Relaxed structures: Zn3PSb

Biaxial strain was applied to Zn3PSb in the (001) plane. Positive strain is tensile. Indices refer to the conventional cell of the ordered crystal (Pmm2). The atoms and the rest of the lattice relaxed, so that the only stress is the imposed one.

Zn3PSb (Pmm2), relaxed in PBEsol (VASP):
{"group": "Pmm2", "cell": {"a": 3.951, "b": 4.169, "c": 6.244}, "sites": [["P", "1b", 0, 0.5, 0.3773], ["Sb", "1c", 0.5, 0, 0.8642], ["Zn", "1a", 0, 0, 0.1637], ["Zn", "1d", 0.5, 0.5, 0.1367], ["Zn", "1d", 0.5, 0.5, 0.602]]}

Zn3PSb (Pmm2), -2.4% biaxial strain in the (001) plane, relaxed in PBEsol (VASP):
{"group": "Pmm2", "cell": {"a": 3.856, "b": 4.069, "c": 6.399}, "sites": [["P", "1b", 0, 0.5, 0.377], ["Sb", "1c", 0.5, 0, 0.8642], ["Zn", "1a", 0, 0, 0.1647], ["Zn", "1d", 0.5, 0.5, 0.1371], ["Zn", "1d", 0.5, 0.5, 0.6009]]}

Zn3PSb (Pmm2), -1.2% biaxial strain in the (001) plane, relaxed in PBEsol (VASP):
{"group": "Pmm2", "cell": {"a": 3.903, "b": 4.119, "c": 6.319}, "sites": [["P", "1b", 0, 0.5, 0.3772], ["Sb", "1c", 0.5, 0, 0.8642], ["Zn", "1a", 0, 0, 0.1638], ["Zn", "1d", 0.5, 0.5, 0.1371], ["Zn", "1d", 0.5, 0.5, 0.6015]]}

Zn3PSb (Pmm2), +1.2% biaxial strain in the (001) plane, relaxed in PBEsol (VASP):
{"group": "Pmm2", "cell": {"a": 3.998, "b": 4.219, "c": 6.172}, "sites": [["P", "1b", 0, 0.5, 0.3773], ["Sb", "1c", 0.5, 0, 0.8641], ["Zn", "1a", 0, 0, 0.1634], ["Zn", "1d", 0.5, 0.5, 0.1365], ["Zn", "1d", 0.5, 0.5, 0.6026]]}

Zn3PSb (Pmm2), +2.4% biaxial strain in the (001) plane, relaxed in PBEsol (VASP):
{"group": "Pmm2", "cell": {"a": 4.045, "b": 4.269, "c": 6.093}, "sites": [["P", "1b", 0, 0.5, 0.3771], ["Sb", "1c", 0.5, 0, 0.8638], ["Zn", "1a", 0, 0, 0.1633], ["Zn", "1d", 0.5, 0.5, 0.1363], ["Zn", "1d", 0.5, 0.5, 0.6034]]}

Zn3PSb (Pmm2), +2.4% biaxial strain in the (001) plane, other dimensions held, relaxed in PBEsol (VASP):
{"group": "Pmm2", "cell": {"a": 4.045, "b": 4.269, "c": 6.245}, "sites": [["P", "1b", 0, 0.5, 0.375], ["Sb", "1c", 0.5, 0, 0.8665], ["Zn", "1a", 0, 0, 0.1627], ["Zn", "1d", 0.5, 0.5, 0.1372], ["Zn", "1d", 0.5, 0.5, 0.6025]]}
